Relaxed structures from a DFT study of an adlayer of CN on Si-terminated MnP-type RhSi(011) (axes b < a < c)

They can include metastable forms and reference structures, such as a clean host or a free molecule. Learned potentials proposed many of the starting structures, and made any amorphous part.

A slab (C16N16Rh48Si48), relaxed in rev-vdW-DF2 with the first 48 atoms held:
128
Lattice="13.2151 0 0 -5.5688 11.9845 0 0 0 25" pbc="T T F"
Si 12.645 1.027 6
Si 5.431 1.414 6
Si 7.949 4.023 6
Si 0.735 4.41 6
Si 3.253 7.019 6
Si 9.255 7.406 6
Si -1.443 10.016 6
Si 4.559 10.403 6
Rh 10.353 0.718 6.726
Rh 1.421 2.201 6.726
Rh 5.657 3.714 6.726
Rh 9.94 5.197 6.726
Rh 0.961 6.71 6.726
Rh 5.244 8.194 6.726
Rh -3.735 9.707 6.726
Rh 0.548 11.19 6.726
Rh 3.475 0.243 6.992
Rh 7.711 1.756 6.992
Rh -1.221 3.239 6.992
Rh 3.015 4.752 6.992
Rh 7.298 6.235 6.992
Rh -1.681 7.748 6.992
Rh 2.602 9.231 6.992
Rh 6.838 10.744 6.992
Si 3.701 2.543 7.718
Si 9.702 2.93 7.718
Si -0.995 5.539 7.718
Si 5.006 5.926 7.718
Si 7.524 8.535 7.718
Si 0.31 8.922 7.718
Si 2.828 11.531 7.718
Si -4.386 11.918 7.718
Si 0.161 2.173 8.795
Si 6.162 2.559 8.795
Si 8.68 5.169 8.795
Si 1.466 5.556 8.795
Si 3.984 8.165 8.795
Si -3.23 8.552 8.795
Si -0.712 11.161 8.795
Si 5.289 11.548 8.795
Rh 6.848 0.35 9.521
Rh 11.084 1.863 9.521
Rh 2.152 3.346 9.521
Rh 6.388 4.859 9.521
Rh -2.544 6.343 9.521
Rh 1.692 7.856 9.521
Rh 5.975 9.339 9.521
Rh -3.004 10.852 9.521
Rh 4.222 1.398 9.787
Rh 8.441 2.912 9.784
Rh -0.466 4.398 9.801
Rh 3.74 5.905 9.779
Rh 8.04 7.381 9.778
Rh -0.955 8.915 9.769
Rh 3.345 10.376 9.78
Rh 7.569 11.9 9.777
Si -0.267 6.722 10.432
Si 9.131 0.698 10.485
Si 1.927 1.078 10.491
Si 4.407 3.705 10.538
Si 10.45 4.069 10.485
Si 5.746 7.07 10.494
Si 8.257 9.687 10.485
Si 1.052 10.073 10.482
Si 5.655 0.392 11.6
Si 11.634 0.789 11.597
Si 0.99 3.374 11.63
Si 6.936 3.784 11.599
Si 9.47 6.378 11.589
Si 2.254 6.759 11.595
Si 4.779 9.373 11.597
Si -2.459 9.778 11.593
Rh 3.363 0.068 12.311
Rh 7.629 1.569 12.311
Rh -1.337 3.047 12.324
Rh 2.982 4.576 12.345
Rh 7.189 6.067 12.311
Rh -1.768 7.557 12.272
Rh 2.475 9.039 12.305
Rh 6.752 10.562 12.305
Rh 0.267 5.537 12.443
Rh 0.718 1.127 12.497
Rh 5.018 2.599 12.511
Rh 9.237 4.124 12.484
Rh 4.549 7.133 12.506
Rh 8.825 8.598 12.483
Rh -0.161 10.114 12.479
Rh 4.121 11.582 12.48
Si 9.851 1.932 13.348
Si 0.443 7.914 13.315
Si 1.884 11.229 13.347
Si 2.781 2.229 13.365
Si 5.181 4.942 13.383
Si -1.939 5.234 13.352
Si 6.588 8.247 13.361
Si -4.24 10.923 13.357
C 6.63 1.839 14.003
C -0.658 2.249 14.002
C 1.359 5.099 14.044
C 7.901 5.284 13.988
C -2.768 7.815 13.968
C 3.186 8.283 13.995
C 5.735 10.836 13.986
C -1.533 11.23 13.989
N 2.365 4.832 14.619
N 8.417 4.624 14.825
N -3.567 7.955 14.83
N -1.064 10.535 14.825
N 4.919 10.983 14.831
N -0.184 1.588 14.862
N 5.824 1.98 14.859
N 3.685 7.656 14.865
C 0.456 7.821 15.136
C 9.836 1.894 15.17
C 2.733 2.143 15.184
C 5.276 4.918 15.202
C -1.897 5.211 15.174
C 6.583 8.237 15.181
C -4.25 10.87 15.177
C 1.848 11.192 15.169
N 9.728 1.899 16.331
N 2.768 1.967 16.337
N -1.747 5.094 16.325
N 0.385 7.747 16.298
N 6.645 8.164 16.344
N -4.354 10.848 16.338
N 1.88 11.079 16.329
N 5.311 4.936 16.367

A slab (C17N17Rh48Si48), relaxed in rev-vdW-DF2 with the first 48 atoms held:
130
Lattice="13.2151 0 0 -5.5688 11.9845 0 0 0 25" pbc="T T F"
Si 12.645 1.027 6
Si 5.431 1.414 6
Si 7.949 4.023 6
Si 0.735 4.41 6
Si 3.253 7.019 6
Si 9.255 7.406 6
Si -1.443 10.016 6
Si 4.559 10.403 6
Rh 10.353 0.718 6.726
Rh 1.421 2.201 6.726
Rh 5.657 3.714 6.726
Rh 9.94 5.197 6.726
Rh 0.961 6.71 6.726
Rh 5.244 8.194 6.726
Rh -3.735 9.707 6.726
Rh 0.548 11.19 6.726
Rh 3.475 0.243 6.992
Rh 7.711 1.756 6.992
Rh -1.221 3.239 6.992
Rh 3.015 4.752 6.992
Rh 7.298 6.235 6.992
Rh -1.681 7.748 6.992
Rh 2.602 9.231 6.992
Rh 6.838 10.744 6.992
Si 3.701 2.543 7.718
Si 9.702 2.93 7.718
Si -0.995 5.539 7.718
Si 5.006 5.926 7.718
Si 7.524 8.535 7.718
Si 0.31 8.922 7.718
Si 2.828 11.531 7.718
Si -4.386 11.918 7.718
Si 0.161 2.173 8.795
Si 6.162 2.559 8.795
Si 8.68 5.169 8.795
Si 1.466 5.556 8.795
Si 3.984 8.165 8.795
Si -3.23 8.552 8.795
Si -0.712 11.161 8.795
Si 5.289 11.548 8.795
Rh 6.848 0.35 9.521
Rh 11.084 1.863 9.521
Rh 2.152 3.346 9.521
Rh 6.388 4.859 9.521
Rh -2.544 6.343 9.521
Rh 1.692 7.856 9.521
Rh 5.975 9.339 9.521
Rh -3.004 10.852 9.521
Rh 4.218 1.395 9.725
Rh -0.475 4.391 9.729
Rh 3.349 10.382 9.731
Rh 8.445 2.9 9.801
Rh 3.755 5.912 9.818
Rh 8.04 7.381 9.757
Rh -0.942 8.91 9.803
Rh 7.571 11.885 9.842
Si 9.113 0.691 10.545
Si 1.928 1.094 10.479
Si 4.422 3.692 10.537
Si 10.452 4.093 10.473
Si -0.277 6.691 10.539
Si 5.78 7.08 10.53
Si 1.064 10.08 10.481
Si 8.235 9.657 10.628
Si 6.941 3.782 11.528
Si 2.238 6.79 11.545
Si 5.624 0.444 11.569
Si 11.636 0.805 11.558
Si 0.933 3.457 11.58
Si 9.429 6.434 11.595
Si 4.778 9.477 11.581
Si -2.486 9.778 11.567
Rh 3.359 0.184 12.145
Rh 2.519 9.156 12.149
Rh -1.331 3.174 12.153
Rh 7.181 6.04 12.203
Rh -1.857 7.55 12.341
Rh 7.516 1.554 12.379
Rh 2.848 4.575 12.378
Rh 6.653 10.556 12.513
Rh 0.67 1.12 12.605
Rh 4.981 2.769 12.597
Rh 9.2 4.063 12.573
Rh 0.301 5.769 12.602
Rh 4.55 7.073 12.622
Rh -0.195 10.087 12.59
Rh 4.127 11.828 12.63
Rh 8.881 8.925 12.771
Si 2.732 2.282 13.336
Si -1.99 5.293 13.331
Si 1.862 11.239 13.337
Si 6.183 8.475 13.732
Si 9.759 2.012 13.812
Si 5.024 4.925 13.809
Si 0.335 7.953 13.8
C -0.597 1.788 13.942
C 7.88 4.542 13.928
C 3.191 7.655 13.901
C -1.419 10.809 13.94
Si -4.265 11.086 13.866
C 6.439 1.75 14.025
C 1.77 4.804 14.029
C -2.589 8.158 14.081
C 5.651 11.098 14.115
N 2.134 8.12 14.225
N 11.545 2.209 14.286
N 6.783 4.867 14.286
N -2.469 11.299 14.274
C 7.733 7.627 14.373
N 5.633 1.874 14.886
N 0.975 4.913 14.901
N 4.947 11.471 14.993
C -2.154 5.183 15.149
N -2.823 8.615 15.143
C 2.589 2.137 15.158
N 8.254 7.009 15.229
C 1.802 11.069 15.159
C 5.448 8.629 15.417
C 9.071 2.083 15.511
C 4.371 5.002 15.521
C -0.118 7.882 15.578
C -4.904 11.042 15.585
N 2.44 1.915 16.293
N -2.29 4.98 16.29
N 1.763 10.831 16.301
N 4.94 8.55 16.464
N 8.564 2.195 16.554
N 3.938 5.102 16.599
N 7.817 10.961 16.638
N -0.25 7.806 16.733

A slab (C17N17Rh48Si48), relaxed in rev-vdW-DF2 with the first 48 atoms held:
130
Lattice="13.2151 0 0 -5.5688 11.9845 0 0 0 25" pbc="T T F"
Si 12.645 1.027 6
Si 5.431 1.414 6
Si 7.949 4.023 6
Si 0.735 4.41 6
Si 3.253 7.019 6
Si 9.255 7.406 6
Si -1.443 10.016 6
Si 4.559 10.403 6
Rh 10.353 0.718 6.726
Rh 1.421 2.201 6.726
Rh 5.657 3.714 6.726
Rh 9.94 5.197 6.726
Rh 0.961 6.71 6.726
Rh 5.244 8.194 6.726
Rh -3.735 9.707 6.726
Rh 0.548 11.19 6.726
Rh 3.475 0.243 6.992
Rh 7.711 1.756 6.992
Rh -1.221 3.239 6.992
Rh 3.015 4.752 6.992
Rh 7.298 6.235 6.992
Rh -1.681 7.748 6.992
Rh 2.602 9.231 6.992
Rh 6.838 10.744 6.992
Si 3.701 2.543 7.718
Si 9.702 2.93 7.718
Si -0.995 5.539 7.718
Si 5.006 5.926 7.718
Si 7.524 8.535 7.718
Si 0.31 8.922 7.718
Si 2.828 11.531 7.718
Si -4.386 11.918 7.718
Si 0.161 2.173 8.795
Si 6.162 2.559 8.795
Si 8.68 5.169 8.795
Si 1.466 5.556 8.795
Si 3.984 8.165 8.795
Si -3.23 8.552 8.795
Si -0.712 11.161 8.795
Si 5.289 11.548 8.795
Rh 6.848 0.35 9.521
Rh 11.084 1.863 9.521
Rh 2.152 3.346 9.521
Rh 6.388 4.859 9.521
Rh -2.544 6.343 9.521
Rh 1.692 7.856 9.521
Rh 5.975 9.339 9.521
Rh -3.004 10.852 9.521
Rh 4.218 1.392 9.743
Rh 8.037 7.377 9.745
Rh 8.446 2.931 9.798
Rh -0.475 4.388 9.779
Rh 3.756 5.904 9.805
Rh -0.94 8.909 9.799
Rh 3.37 10.403 9.79
Rh 7.567 11.872 9.793
Si 9.117 0.75 10.459
Si 1.914 1.081 10.534
Si 4.433 3.683 10.547
Si 10.461 4.102 10.482
Si -0.278 6.693 10.531
Si 5.772 7.077 10.537
Si 1.067 10.077 10.476
Si 8.21 9.664 10.613
Si 11.696 0.795 11.544
Si 6.951 3.801 11.546
Si 2.248 6.75 11.536
Si 5.659 0.466 11.603
Si 0.928 3.417 11.614
Si 9.423 6.468 11.595
Si 4.836 9.364 11.605
Si -2.465 9.783 11.559
Rh 2.486 9.062 12.134
Rh 3.388 0.164 12.189
Rh 7.177 6.064 12.176
Rh -1.831 7.546 12.328
Rh 4.104 11.514 12.33
Rh 7.643 1.575 12.371
Rh -1.366 3.059 12.351
Rh 2.877 4.562 12.373
Rh 9.223 4.138 12.523
Rh 0.742 1.146 12.602
Rh 5.034 2.766 12.614
Rh 0.292 5.708 12.572
Rh -0.175 10.077 12.572
Rh 6.755 10.612 12.569
Rh 4.568 7.102 12.662
Rh 8.905 8.909 12.694
Si 1.894 11.215 13.268
Si 2.776 2.278 13.365
Si -1.983 5.289 13.356
Si 9.814 2.052 13.723
Si 5.066 4.952 13.816
Si 0.298 7.928 13.783
C 7.941 4.667 13.937
C 3.168 7.626 13.919
Si 6.113 8.592 13.878
Si -4.238 11.034 13.858
C 5.765 11.604 13.911
C 6.601 1.839 14.032
C 1.83 4.835 14.036
C -2.723 8.022 14.038
C -1.392 10.742 13.959
C -0.6 2.438 14.056
N 2.088 8.067 14.207
N 10.534 0.424 14.31
N 6.835 4.994 14.262
N -2.443 11.202 14.321
N 5.833 2.046 14.91
N 1.058 5.059 14.907
N -0.094 1.935 14.998
C 7.241 7.718 15.04
N -3.169 8.439 15.049
C 1.836 11.185 15.096
C 2.794 2.14 15.189
C -2.091 5.295 15.178
C 5.052 9.273 15.235
C 9.379 2.518 15.448
C 4.438 5.048 15.538
C -0.201 8.007 15.547
C -4.916 11.018 15.564
N 7.746 7.114 15.903
N 4.412 9.654 16.132
N 2.87 1.922 16.332
N -2.143 5.221 16.341
N 1.711 11.134 16.255
N 8.985 2.763 16.517
N 4.031 5.219 16.616
N 7.763 10.91 16.593
N -0.411 8.128 16.687

A slab (C17N17Rh48Si48), relaxed in rev-vdW-DF2 with the first 48 atoms held:
130
Lattice="13.2151 0 0 -5.5688 11.9845 0 0 0 25" pbc="T T F"
Si 12.645 1.027 6
Si 5.431 1.414 6
Si 7.949 4.023 6
Si 0.735 4.41 6
Si 3.253 7.019 6
Si 9.255 7.406 6
Si -1.443 10.016 6
Si 4.559 10.403 6
Rh 10.353 0.718 6.726
Rh 1.421 2.201 6.726
Rh 5.657 3.714 6.726
Rh 9.94 5.197 6.726
Rh 0.961 6.71 6.726
Rh 5.244 8.194 6.726
Rh -3.735 9.707 6.726
Rh 0.548 11.19 6.726
Rh 3.475 0.243 6.992
Rh 7.711 1.756 6.992
Rh -1.221 3.239 6.992
Rh 3.015 4.752 6.992
Rh 7.298 6.235 6.992
Rh -1.681 7.748 6.992
Rh 2.602 9.231 6.992
Rh 6.838 10.744 6.992
Si 3.701 2.543 7.718
Si 9.702 2.93 7.718
Si -0.995 5.539 7.718
Si 5.006 5.926 7.718
Si 7.524 8.535 7.718
Si 0.31 8.922 7.718
Si 2.828 11.531 7.718
Si -4.386 11.918 7.718
Si 0.161 2.173 8.795
Si 6.162 2.559 8.795
Si 8.68 5.169 8.795
Si 1.466 5.556 8.795
Si 3.984 8.165 8.795
Si -3.23 8.552 8.795
Si -0.712 11.161 8.795
Si 5.289 11.548 8.795
Rh 6.848 0.35 9.521
Rh 11.084 1.863 9.521
Rh 2.152 3.346 9.521
Rh 6.388 4.859 9.521
Rh -2.544 6.343 9.521
Rh 1.692 7.856 9.521
Rh 5.975 9.339 9.521
Rh -3.004 10.852 9.521
Rh 4.218 1.395 9.724
Rh -0.476 4.391 9.729
Rh 3.349 10.382 9.731
Rh 8.445 2.9 9.801
Rh 3.755 5.912 9.818
Rh 8.041 7.38 9.757
Rh -0.943 8.909 9.806
Rh 7.57 11.885 9.843
Si 9.113 0.691 10.545
Si 1.928 1.095 10.478
Si 4.421 3.692 10.536
Si 10.452 4.093 10.473
Si -0.278 6.691 10.542
Si 5.782 7.08 10.531
Si 1.065 10.08 10.481
Si 8.234 9.656 10.63
Si 6.941 3.783 11.528
Si 2.238 6.791 11.546
Si 5.623 0.442 11.568
Si 11.636 0.806 11.558
Si 0.933 3.459 11.58
Si 9.433 6.435 11.596
Si 4.78 9.478 11.58
Si -2.484 9.78 11.568
Rh 3.358 0.186 12.144
Rh 2.52 9.157 12.149
Rh -1.331 3.176 12.154
Rh 7.185 6.041 12.206
Rh 7.515 1.553 12.378
Rh 2.848 4.576 12.378
Rh -1.858 7.552 12.353
Rh 6.652 10.559 12.516
Rh 0.669 1.122 12.604
Rh 4.98 2.768 12.596
Rh 9.2 4.061 12.574
Rh 0.303 5.773 12.607
Rh 4.552 7.072 12.621
Rh -0.193 10.084 12.592
Rh 4.127 11.829 12.631
Rh 8.883 8.935 12.776
Si 2.731 2.283 13.335
Si -1.992 5.294 13.332
Si 1.862 11.239 13.337
Si 6.181 8.478 13.731
Si 9.759 2.011 13.811
Si 5.024 4.923 13.808
Si 0.35 7.952 13.806
C -0.597 1.789 13.943
C 7.879 4.534 13.928
C 3.196 7.658 13.898
C -1.415 10.813 13.939
Si -4.262 11.093 13.869
C 6.437 1.747 14.024
C 1.77 4.8 14.029
C -2.604 8.166 14.084
C 5.648 11.099 14.117
N 2.143 8.131 14.228
N 11.544 2.209 14.287
N 6.781 4.855 14.288
N -2.464 11.304 14.274
C 7.726 7.614 14.359
N 5.632 1.87 14.886
N 0.975 4.901 14.902
N 4.94 11.467 14.994
N -2.871 8.641 15.129
C 2.591 2.139 15.158
C -2.153 5.188 15.152
N 8.243 6.994 15.218
C 1.796 11.063 15.159
C 5.455 8.629 15.42
C 9.071 2.079 15.511
C 4.369 5.005 15.52
N -0.111 7.876 15.463
C -4.904 11.06 15.588
N 2.445 1.919 16.294
N -2.281 5.002 16.297
N 1.741 10.808 16.297
N 4.954 8.549 16.47
N 8.567 2.188 16.555
N 3.933 5.112 16.596
C -0.247 7.769 16.641
N 7.815 10.991 16.64

A slab (C17N17Rh48Si48), relaxed in rev-vdW-DF2 with the first 48 atoms held:
130
Lattice="13.2151 0 0 -5.5688 11.9845 0 0 0 25" pbc="T T F"
Si 12.645 1.027 6
Si 5.431 1.414 6
Si 7.949 4.023 6
Si 0.735 4.41 6
Si 3.253 7.019 6
Si 9.255 7.406 6
Si -1.443 10.016 6
Si 4.559 10.403 6
Rh 10.353 0.718 6.726
Rh 1.421 2.201 6.726
Rh 5.657 3.714 6.726
Rh 9.94 5.197 6.726
Rh 0.961 6.71 6.726
Rh 5.244 8.194 6.726
Rh -3.735 9.707 6.726
Rh 0.548 11.19 6.726
Rh 3.475 0.243 6.992
Rh 7.711 1.756 6.992
Rh -1.221 3.239 6.992
Rh 3.015 4.752 6.992
Rh 7.298 6.235 6.992
Rh -1.681 7.748 6.992
Rh 2.602 9.231 6.992
Rh 6.838 10.744 6.992
Si 3.701 2.543 7.718
Si 9.702 2.93 7.718
Si -0.995 5.539 7.718
Si 5.006 5.926 7.718
Si 7.524 8.535 7.718
Si 0.31 8.922 7.718
Si 2.828 11.531 7.718
Si -4.386 11.918 7.718
Si 0.161 2.173 8.795
Si 6.162 2.559 8.795
Si 8.68 5.169 8.795
Si 1.466 5.556 8.795
Si 3.984 8.165 8.795
Si -3.23 8.552 8.795
Si -0.712 11.161 8.795
Si 5.289 11.548 8.795
Rh 6.848 0.35 9.521
Rh 11.084 1.863 9.521
Rh 2.152 3.346 9.521
Rh 6.388 4.859 9.521
Rh -2.544 6.343 9.521
Rh 1.692 7.856 9.521
Rh 5.975 9.339 9.521
Rh -3.004 10.852 9.521
Rh 4.217 1.39 9.78
Rh 8.436 2.909 9.779
Rh -0.473 4.386 9.787
Rh 3.738 5.909 9.782
Rh 8.043 7.381 9.78
Rh -0.957 8.902 9.762
Rh 3.34 10.373 9.77
Rh 7.564 11.897 9.768
Si 9.124 0.695 10.483
Si 1.918 1.089 10.481
Si 4.426 3.699 10.502
Si 10.456 4.069 10.485
Si -0.261 6.703 10.472
Si 5.744 7.067 10.486
Si 8.254 9.692 10.471
Si 1.042 10.068 10.475
Si 5.633 0.382 11.593
Si 11.608 0.767 11.572
Si 0.953 3.393 11.646
Si 6.921 3.771 11.588
Si 9.485 6.365 11.604
Si 2.167 6.716 11.62
Si 4.761 9.355 11.583
Si -2.461 9.777 11.587
Rh 3.344 0.071 12.305
Rh 7.602 1.547 12.307
Rh -1.386 2.993 12.341
Rh 2.934 4.558 12.335
Rh 7.189 6.065 12.285
Rh -1.784 7.571 12.286
Rh 2.458 9.021 12.274
Rh 6.726 10.536 12.288
Rh 0.684 1.105 12.467
Rh 4.996 2.609 12.504
Rh 9.217 4.095 12.462
Rh 0.205 5.531 12.518
Rh 4.53 7.115 12.489
Rh 8.81 8.599 12.461
Rh -0.17 10.107 12.48
Rh 4.106 11.573 12.477
Si 0.448 7.894 13.342
Si 1.868 11.207 13.344
Si 9.811 1.911 13.378
Si 2.718 2.259 13.351
Si 5.185 4.938 13.416
Si 6.585 8.224 13.358
Si -4.262 10.927 13.354
Si -1.977 5.205 13.49
C 7.844 5.182 13.931
C 6.577 1.801 13.989
C -0.76 2.051 13.966
C -2.773 7.933 13.955
C 3.237 8.386 13.972
C 5.718 10.813 13.973
C -1.54 11.248 13.983
C 2.8 5.042 14.233
C 0.083 4.819 14.418
N 8.264 4.383 14.701
N -0.308 1.302 14.766
N 5.749 1.93 14.827
N -3.597 8.154 14.777
N -1.053 10.56 14.814
N 4.902 10.98 14.814
N 3.844 7.891 14.858
C 9.801 1.875 15.199
C 2.624 2.191 15.166
C 5.462 4.905 15.223
C -2.459 5.436 15.238
C 0.486 7.852 15.161
C 6.636 8.23 15.177
C -4.238 10.885 15.174
C 1.85 11.181 15.165
N 2.739 5.38 15.353
N 0.123 4.309 15.473
N 2.622 2.018 16.319
N 0.414 7.817 16.325
N 6.763 8.19 16.336
N -4.284 10.892 16.339
N 1.89 11.1 16.328
N 9.736 1.877 16.363
N 5.691 4.931 16.366
N 10.477 5.568 16.362

A slab (C18N18Rh48Si48), relaxed in rev-vdW-DF2 with the first 48 atoms held:
132
Lattice="13.2151 0 0 -5.5688 11.9845 0 0 0 25" pbc="T T F"
Si 12.645 1.027 6
Si 5.431 1.414 6
Si 7.949 4.023 6
Si 0.735 4.41 6
Si 3.253 7.019 6
Si 9.255 7.406 6
Si -1.443 10.016 6
Si 4.559 10.403 6
Rh 10.353 0.718 6.726
Rh 1.421 2.201 6.726
Rh 5.657 3.714 6.726
Rh 9.94 5.197 6.726
Rh 0.961 6.71 6.726
Rh 5.244 8.194 6.726
Rh -3.735 9.707 6.726
Rh 0.548 11.19 6.726
Rh 3.475 0.243 6.992
Rh 7.711 1.756 6.992
Rh -1.221 3.239 6.992
Rh 3.015 4.752 6.992
Rh 7.298 6.235 6.992
Rh -1.681 7.748 6.992
Rh 2.602 9.231 6.992
Rh 6.838 10.744 6.992
Si 3.701 2.543 7.718
Si 9.702 2.93 7.718
Si -0.995 5.539 7.718
Si 5.006 5.926 7.718
Si 7.524 8.535 7.718
Si 0.31 8.922 7.718
Si 2.828 11.531 7.718
Si -4.386 11.918 7.718
Si 0.161 2.173 8.795
Si 6.162 2.559 8.795
Si 8.68 5.169 8.795
Si 1.466 5.556 8.795
Si 3.984 8.165 8.795
Si -3.23 8.552 8.795
Si -0.712 11.161 8.795
Si 5.289 11.548 8.795
Rh 6.848 0.35 9.521
Rh 11.084 1.863 9.521
Rh 2.152 3.346 9.521
Rh 6.388 4.859 9.521
Rh -2.544 6.343 9.521
Rh 1.692 7.856 9.521
Rh 5.975 9.339 9.521
Rh -3.004 10.852 9.521
Rh 4.219 1.398 9.726
Rh 3.351 10.381 9.737
Rh 8.448 2.914 9.81
Rh -0.478 4.383 9.752
Rh 3.761 5.925 9.817
Rh 8.04 7.396 9.778
Rh -0.943 8.892 9.837
Rh 7.574 11.894 9.787
Si 9.119 0.702 10.523
Si 1.924 1.099 10.475
Si 4.423 3.701 10.526
Si 10.473 4.077 10.521
Si 1.062 10.078 10.478
Si -0.28 6.665 10.595
Si 5.76 7.081 10.61
Si 8.204 9.696 10.608
Si 11.665 0.777 11.52
Si 6.934 3.803 11.532
Si 2.21 6.771 11.548
Si 5.626 0.455 11.56
Si 0.902 3.466 11.595
Si 9.508 6.415 11.562
Si 4.791 9.441 11.572
Si -2.445 9.784 11.557
Rh 3.367 0.182 12.142
Rh -1.341 3.025 12.163
Rh 7.265 6.119 12.245
Rh 2.514 9.168 12.152
Rh 2.863 4.552 12.342
Rh 6.684 10.588 12.339
Rh 7.534 1.573 12.362
Rh -1.841 7.506 12.511
Rh 0.709 1.103 12.597
Rh 4.984 2.735 12.577
Rh 9.274 4.066 12.637
Rh -0.202 10.107 12.617
Rh 4.124 11.828 12.619
Rh 0.372 5.892 12.691
Rh 8.882 8.838 12.679
Rh 4.544 7.097 12.835
Si 2.723 2.292 13.332
Si 1.859 11.272 13.31
C 7.626 7.613 13.725
Si 9.751 1.978 13.808
Si 4.981 4.846 13.848
Si -2.405 5.49 13.839
Si -4.32 11.026 13.79
C -0.612 1.604 13.938
C 7.851 4.525 13.885
C 3.114 7.767 13.897
Si 0.288 8.034 13.883
C -1.461 10.827 13.932
C 6.446 1.738 14.012
C 2.05 5.092 14.078
C -2.732 8.203 14.122
N 5.102 10.911 14.18
N 11.517 1.957 14.306
N 6.763 4.865 14.254
N 2.08 8.264 14.261
C 5.679 9.873 14.309
N -2.536 11.257 14.27
N -1.012 4.778 14.635
Si 5.512 8.074 14.816
N 5.651 1.791 14.889
N 7.175 7.598 14.854
N -3.188 8.676 15.106
C 1.888 11.085 15.139
C 2.534 2.169 15.152
N 1.765 5.465 15.158
C 9.847 5.785 15.394
C 9.091 2.01 15.524
C -5.066 10.964 15.478
C -0.502 4.239 15.579
C 4.53 4.76 15.632
C -0.225 7.96 15.646
N 2.34 1.941 16.279
N 1.968 10.814 16.271
N 9.211 5.781 16.371
N 7.492 10.85 16.434
C 4.732 8.062 16.453
N 8.66 2.09 16.604
N 4.429 4.738 16.793
N -0.553 7.848 16.759
N 4.15 8.13 17.459

A slab (C18N18Rh48Si48), relaxed in rev-vdW-DF2 with the first 48 atoms held:
132
Lattice="13.2151 0 0 -5.5688 11.9845 0 0 0 25" pbc="T T F"
Si 12.645 1.027 6
Si 5.431 1.414 6
Si 7.949 4.023 6
Si 0.735 4.41 6
Si 3.253 7.019 6
Si 9.255 7.406 6
Si -1.443 10.016 6
Si 4.559 10.403 6
Rh 10.353 0.718 6.726
Rh 1.421 2.201 6.726
Rh 5.657 3.714 6.726
Rh 9.94 5.197 6.726
Rh 0.961 6.71 6.726
Rh 5.244 8.194 6.726
Rh -3.735 9.707 6.726
Rh 0.548 11.19 6.726
Rh 3.475 0.243 6.992
Rh 7.711 1.756 6.992
Rh -1.221 3.239 6.992
Rh 3.015 4.752 6.992
Rh 7.298 6.235 6.992
Rh -1.681 7.748 6.992
Rh 2.602 9.231 6.992
Rh 6.838 10.744 6.992
Si 3.701 2.543 7.718
Si 9.702 2.93 7.718
Si -0.995 5.539 7.718
Si 5.006 5.926 7.718
Si 7.524 8.535 7.718
Si 0.31 8.922 7.718
Si 2.828 11.531 7.718
Si -4.386 11.918 7.718
Si 0.161 2.173 8.795
Si 6.162 2.559 8.795
Si 8.68 5.169 8.795
Si 1.466 5.556 8.795
Si 3.984 8.165 8.795
Si -3.23 8.552 8.795
Si -0.712 11.161 8.795
Si 5.289 11.548 8.795
Rh 6.848 0.35 9.521
Rh 11.084 1.863 9.521
Rh 2.152 3.346 9.521
Rh 6.388 4.859 9.521
Rh -2.544 6.343 9.521
Rh 1.692 7.856 9.521
Rh 5.975 9.339 9.521
Rh -3.004 10.852 9.521
Rh 4.206 1.382 9.729
Rh -0.472 4.389 9.728
Rh 8.037 7.382 9.745
Rh 3.351 10.38 9.72
Rh 8.449 2.908 9.789
Rh 3.749 5.896 9.836
Rh -0.943 8.903 9.794
Rh 7.574 11.888 9.843
Si 9.119 0.694 10.524
Si 1.934 1.105 10.532
Si 10.455 4.096 10.466
Si -0.275 6.689 10.542
Si 5.771 7.083 10.528
Si 1.063 10.086 10.463
Si 4.404 3.673 10.581
Si 8.242 9.658 10.627
Si 11.643 0.796 11.54
Si 6.927 3.775 11.537
Si 2.259 6.777 11.55
Si 5.581 0.471 11.569
Si 0.954 3.506 11.587
Si 9.423 6.454 11.589
Si 4.782 9.487 11.57
Si -2.481 9.771 11.552
Rh 3.348 0.079 12.144
Rh -1.306 3.174 12.142
Rh 2.526 9.157 12.127
Rh 7.179 6.049 12.173
Rh 7.521 1.534 12.312
Rh -1.864 7.545 12.335
Rh 6.657 10.554 12.51
Rh 9.214 4.073 12.566
Rh 2.829 4.535 12.564
Rh 0.313 5.838 12.628
Rh 4.564 7.098 12.65
Rh -0.165 10.082 12.568
Rh 4.122 11.799 12.598
Rh 0.723 1.128 12.665
Rh 5.047 2.924 12.665
Rh 8.876 8.919 12.771
Si -1.983 5.285 13.331
Si 1.848 11.26 13.32
Si 9.665 1.991 13.817
Si 0.348 8.023 13.849
Si 6.197 8.494 13.773
C -0.696 1.718 13.872
C 7.94 4.636 13.924
Si 5.092 5.017 13.895
C 3.201 7.74 13.893
C -1.414 10.741 13.908
Si -4.264 11.077 13.889
C 6.62 1.961 14.019
Si 2.239 2.549 13.969
C 1.847 5.183 14.125
C -2.596 8.124 14.078
C 5.637 11.094 14.103
N 11.452 2.171 14.194
N 2.153 8.232 14.215
N 6.867 5.024 14.292
N -2.481 11.171 14.255
C 7.724 7.716 14.515
N 6.173 2.361 15.035
N 1.192 5.625 15.008
N 4.926 11.459 14.978
C 3.44 1.762 15.121
C 1.784 11.165 15.145
C -2.082 5.203 15.154
N -2.819 8.555 15.153
C 1.113 2.884 15.412
N 8.234 7.11 15.384
C 5.394 8.66 15.43
C 9.133 2.081 15.569
C 4.457 5.04 15.616
C -0.117 8.124 15.621
C -4.903 11.066 15.608
N 3.928 1.194 16.018
N -2.153 5.073 16.312
N 1.744 11.004 16.3
N 0.422 2.87 16.352
N 4.858 8.566 16.462
N 8.865 2.216 16.694
N 3.984 5.03 16.681
N 7.827 11.034 16.667
N -0.255 8.24 16.772
